Relaxed structures from a DFT study of Y in place of Hf paired with a vacancy of O at the 180° domain wall on (100) in polar orthorhombic (Pca21) Hf0.5Zr0.5O2

They can include metastable forms and reference structures, such as a clean host or a free molecule. Learned potentials proposed many of the starting structures, and made any amorphous part.

The defect with the wall at one place (Hf31O127YZr32, charge +1), relaxed in r2SCAN+rVV10:
191
Lattice="5.0629 5.039 0 -5.0629 5.039 0 0.1845 -0.3159 42.0486" pbc="T T T"
O -1.287 3.834 0.126
O 3.776 3.834 0.127
O -3.862 6.078 0.464
O 1.201 6.078 0.464
Hf -0.191 2.397 1.155
Hf -0.191 7.436 1.155
Zr -2.68 4.751 1.462
Zr 2.383 4.75 1.462
O -1.018 5.842 2.124
O 4.045 5.842 2.124
O 1.106 3.372 2.478
O 1.106 8.411 2.478
O -1.418 3.406 2.739
O -1.418 8.445 2.739
O -3.484 5.766 3.202
O 1.579 5.766 3.202
Hf -0.167 4.749 3.777
Hf -0.167 9.788 3.777
Zr 2.387 2.373 4.092
Zr 2.387 7.412 4.092
O -0.88 1.372 4.697
O -0.88 6.411 4.697
O 1.124 3.757 5.126
O 1.124 8.796 5.126
O -1.393 3.757 5.355
O 3.67 3.757 5.355
O -3.398 6.44 5.872
O 1.665 6.44 5.872
Hf -0.133 2.405 6.402
Hf -0.133 7.444 6.402
Zr -2.653 4.754 6.724
Zr 2.41 4.754 6.724
O -0.829 5.758 7.301
O 4.233 5.758 7.301
O 1.148 3.382 7.774
O 1.148 8.421 7.774
O -1.367 3.382 7.977
O -1.368 8.421 7.977
O -3.356 5.733 8.517
O 1.707 5.733 8.517
Hf -0.109 4.746 9.024
Hf -0.109 9.785 9.024
Zr 2.43 2.395 9.352
Zr 2.43 7.434 9.352
O -0.798 1.396 9.924
O -0.798 6.435 9.924
O 1.167 3.771 10.411
O 1.167 8.81 10.41
O -1.348 3.771 10.603
O 3.715 3.771 10.603
O -3.33 6.463 11.153
O 1.733 6.463 11.153
Hf -0.088 2.409 11.648
Hf -0.088 7.448 11.647
Zr -2.614 4.756 11.975
Zr 2.449 4.757 11.977
O -0.778 5.759 12.552
O 4.286 5.759 12.553
O 1.185 3.384 13.043
O 1.185 8.423 13.042
O -1.329 3.384 13.23
O -1.329 8.423 13.232
O -3.309 5.732 13.782
O 1.752 5.732 13.782
Hf -0.071 4.752 14.27
Hf -0.068 9.789 14.272
Zr 2.468 2.4 14.599
Zr 2.466 7.441 14.601
O -0.76 1.398 15.186
O -0.763 6.438 15.186
O 1.202 3.774 15.672
O 1.205 8.816 15.671
O -1.31 3.78 15.86
O 3.754 3.778 15.863
O -3.303 6.466 16.408
O 1.766 6.463 16.404
Hf -0.052 2.415 16.892
Hf -0.046 7.455 16.898
Zr -2.578 4.77 17.23
Zr 2.471 4.751 17.22
O -0.785 0.749 17.838
O -0.75 5.782 17.83
O 1.224 3.38 18.305
O 1.228 8.435 18.298
O -1.276 3.398 18.476
O -1.287 8.41 18.494
O 1.754 5.737 19.01
O -3.285 5.751 19.036
Hf -0.046 4.753 19.521
Hf 5.021 4.765 19.51
Zr 2.552 7.406 19.82
Zr 2.484 2.427 19.864
O -0.618 1.428 20.48
O -0.878 6.284 20.565
O -3.811 3.785 20.897
O 1.209 3.812 20.962
O -1.29 3.745 21.132
O 3.76 3.864 21.095
O 1.936 6.42 21.542
O -3.251 6.543 21.691
Hf -0.001 2.474 22.204
Y 0.068 7.396 22.212
Zr -2.669 4.737 22.352
Zr 2.541 4.764 22.483
O -1.051 1.055 23.3
O 1.29 3.478 23.64
O 1.322 8.581 23.558
O -1.199 3.767 23.695
O -1.226 8.419 23.828
O 1.161 6.036 23.983
O -3.526 5.897 24.082
Zr -2.378 2.326 24.802
Zr 2.58 2.304 25.034
Hf 0.114 9.741 25.02
Hf 0.214 4.66 25.147
O -1.402 5.764 25.645
O 3.461 5.703 25.695
O 1.434 8.403 26.11
O -1.078 3.313 26.346
O 1.433 3.387 26.282
O -1.054 8.45 26.449
O 1.003 0.795 26.683
O 0.992 5.78 26.792
Zr -2.328 4.71 27.4
Zr 2.759 4.75 27.498
Hf 0.209 7.401 27.745
Hf 0.217 2.368 27.805
O -1.606 6.412 28.24
O 3.51 6.423 28.298
O -3.591 3.74 28.756
O 1.471 3.737 28.838
O -1.042 3.746 28.985
O 4.026 3.714 29.04
O 0.951 1.328 29.449
O 0.946 6.39 29.461
Zr -2.305 2.376 30.075
Zr -2.299 7.399 30.081
Hf 0.239 4.717 30.402
Hf 0.226 9.75 30.405
O -1.574 5.701 30.889
O 3.485 5.712 30.894
O 1.493 3.345 31.441
O 1.489 8.395 31.423
O -1.023 3.356 31.628
O -1.023 8.399 31.647
O 0.952 0.697 32.104
O 0.952 5.735 32.106
Zr -2.284 4.73 32.701
Zr 2.778 4.729 32.706
Hf 0.253 2.377 33.029
Hf 0.251 7.414 33.031
O -1.559 6.426 33.524
O 3.505 6.428 33.525
O -3.553 3.742 34.057
O 1.51 3.744 34.065
O -1.005 3.74 34.267
O 4.058 3.737 34.274
O 0.977 1.361 34.733
O 0.976 6.401 34.736
Zr -2.266 2.372 35.331
Zr 2.795 2.371 35.334
Hf -4.789 4.721 35.652
Hf 0.275 4.72 35.653
O -1.522 5.723 36.168
O 3.541 5.724 36.168
O 1.533 3.366 36.688
O 1.533 8.406 36.685
O -0.983 3.369 36.916
O -0.983 8.409 36.919
O 1.023 0.716 37.34
O 1.023 5.755 37.34
Zr -2.246 4.751 37.965
Zr 2.816 4.751 37.966
Hf 0.307 2.373 38.278
Hf 0.307 7.412 38.277
O -1.438 1.359 38.836
O -1.439 6.398 38.836
O -3.506 3.718 39.303
O 1.558 3.718 39.304
O -0.966 3.751 39.565
O 4.097 3.751 39.566
O 1.161 1.278 39.912
O 1.161 6.317 39.912
Zr -2.245 2.375 40.594
Zr 2.818 2.375 40.594
Hf -4.732 4.729 40.9
Hf 0.331 4.729 40.9
O -1.058 1.049 41.572
O -1.058 6.088 41.572
O 1.427 3.29 41.917
O 1.427 8.329 41.917

The defect with the wall at one place (Hf31O127YZr32, charge +1), relaxed in r2SCAN+rVV10:
191
Lattice="5.0629 5.039 0 -5.0629 5.039 0 0.1845 -0.3159 42.0486" pbc="T T T"
O -1.279 3.874 0.132
O 3.783 3.874 0.132
O -3.854 6.123 0.467
O 1.209 6.123 0.467
Hf -0.181 2.444 1.16
Hf -0.181 7.483 1.16
Zr -2.674 4.8 1.464
Zr 2.389 4.8 1.464
O -1.017 5.896 2.124
O 4.046 5.896 2.124
O 1.105 3.433 2.484
O 1.105 8.472 2.484
O -1.417 3.462 2.744
O -1.417 8.501 2.744
O -3.486 5.829 3.202
O 1.577 5.829 3.202
Hf -0.176 4.819 3.779
Hf 4.887 4.82 3.779
Zr 2.374 2.442 4.093
Zr 2.374 7.481 4.093
O -0.89 1.445 4.695
O -0.89 6.484 4.695
O 1.11 3.832 5.129
O 1.11 8.871 5.129
O -1.41 3.833 5.354
O 3.653 3.833 5.354
O -3.417 6.52 5.872
O 1.646 6.519 5.872
Hf -0.153 2.487 6.401
Hf -0.153 7.526 6.401
Zr -2.676 4.833 6.723
Zr 2.387 4.833 6.722
O -0.857 5.844 7.297
O 4.206 5.844 7.297
O 1.119 3.471 7.776
O 1.119 8.51 7.775
O -1.395 3.47 7.976
O -1.396 8.509 7.976
O -3.385 5.824 8.514
O 1.678 5.824 8.514
Hf -0.143 4.845 9.021
Hf 4.919 4.845 9.021
Zr 2.392 2.492 9.348
Zr 2.392 7.531 9.348
O -0.833 1.498 9.918
O -0.834 6.537 9.918
O 1.128 3.875 10.409
O 1.128 8.914 10.408
O -1.39 3.877 10.597
O 3.672 3.877 10.597
O -3.373 6.572 11.148
O 1.69 6.572 11.148
Hf -0.132 2.52 11.642
Hf -0.132 7.559 11.641
Zr -2.661 4.864 11.969
Zr 2.402 4.864 11.97
O -0.828 0.833 12.542
O -0.829 5.874 12.543
O 1.132 3.502 13.039
O 1.132 8.541 13.038
O -1.381 3.501 13.223
O -1.381 8.539 13.224
O -3.361 5.851 13.774
O 1.7 5.852 13.775
Hf -0.129 4.879 14.262
Hf 4.936 4.877 14.263
Zr 2.406 2.525 14.59
Zr 2.405 7.566 14.592
O -0.816 1.532 15.17
O -0.823 6.566 15.179
O -3.921 3.909 15.664
O 1.139 3.907 15.665
O -1.375 3.914 15.849
O 3.687 3.912 15.848
O 1.696 1.566 16.399
O 1.7 6.599 16.396
Hf -0.119 2.552 16.881
Hf -0.114 7.596 16.885
Zr -2.647 4.906 17.218
Zr 2.402 4.886 17.208
O -0.853 0.882 17.807
O -0.824 5.933 17.829
O 1.147 3.525 18.298
O 1.151 8.581 18.288
O -1.352 3.546 18.462
O 3.701 3.511 18.477
O -3.352 5.894 19.024
O 1.678 5.886 19.002
Hf -0.127 4.907 19.509
Hf 4.941 4.921 19.494
Zr -2.6 2.525 19.807
Zr 2.406 2.576 19.851
O -0.708 1.602 20.418
O -0.962 6.42 20.602
O -3.897 3.954 20.893
O 1.137 3.975 20.942
O -1.38 3.904 21.116
O 3.683 4.004 21.052
O 1.857 6.609 21.55
O 1.7 1.66 21.677
Hf -0.091 2.645 22.162
Y -0.024 7.612 22.203
Zr -2.734 4.916 22.339
Zr 2.469 4.932 22.457
O -0.915 1.07 23.158
O 1.186 3.622 23.605
O 1.246 8.745 23.571
O -1.284 4.012 23.704
O 3.73 3.681 23.816
O 1.372 6.15 24.023
O -3.322 6.032 24.157
Hf -0.031 -0.007 24.828
Hf 0.03 4.939 24.992
Zr -2.618 2.625 25.064
Zr 2.444 2.599 25.122
O -0.885 6.622 25.6
O -0.888 1.639 25.683
O -3.831 3.941 26.13
O 1.24 3.939 26.233
O -1.3 3.976 26.441
O 3.793 4.015 26.429
O 1.556 6.514 26.664
O 1.517 1.48 26.752
Hf -0.026 7.69 27.427
Hf -0.055 2.626 27.488
Zr -2.625 4.987 27.758
Zr 2.461 4.975 27.793
O -1.239 6.381 28.342
O -1.243 1.325 28.405
O 1.357 3.514 28.798
O 1.35 8.553 28.755
O 3.924 3.778 29.04
O -1.144 3.778 29.055
O 1.383 6.007 29.348
O -3.662 5.996 29.371
Zr -2.253 2.325 30.097
Zr -2.239 7.36 30.085
Hf 0.269 4.658 30.405
Hf 0.26 9.706 30.4
O -1.384 5.761 30.977
O 3.667 5.759 30.984
O 1.545 3.326 31.416
O 1.537 8.375 31.404
O -0.974 3.349 31.669
O -0.972 8.388 31.664
O 1.066 0.705 32.073
O 1.077 5.75 32.065
Zr -2.228 4.727 32.713
Zr 2.839 4.722 32.716
Hf 0.304 2.344 33.032
Hf 0.303 7.381 33.028
O -1.48 6.398 33.565
O 3.584 6.396 33.569
O -3.509 3.719 34.045
O 1.553 3.722 34.051
O -0.959 3.723 34.288
O 4.106 3.721 34.288
O 1.047 1.335 34.728
O 1.044 6.374 34.725
Zr -2.224 2.37 35.343
Zr -2.224 7.409 35.345
Hf -4.752 4.718 35.656
Hf 0.311 4.718 35.656
O -1.471 5.731 36.187
O 3.592 5.73 36.188
O -3.497 3.374 36.685
O 1.566 3.373 36.687
O -0.953 3.376 36.929
O -0.953 8.415 36.929
O 1.061 0.73 37.343
O 1.062 5.769 37.343
Zr -2.215 4.764 37.972
Zr 2.848 4.764 37.972
Hf 0.334 2.382 38.282
Hf 0.334 7.421 38.281
O -1.412 6.412 38.85
O -1.412 1.373 38.85
O -3.488 3.738 39.304
O 1.575 3.738 39.304
O -0.946 3.769 39.572
O 4.117 3.769 39.571
O 1.183 1.3 39.918
O 1.183 6.339 39.918
Zr -2.231 2.405 40.601
Zr 2.831 2.405 40.601
Hf -4.723 4.762 40.902
Hf 0.34 4.761 40.902
O -1.044 1.085 41.579
O -1.044 6.124 41.579
O 1.438 3.331 41.92
O 1.438 8.37 41.92
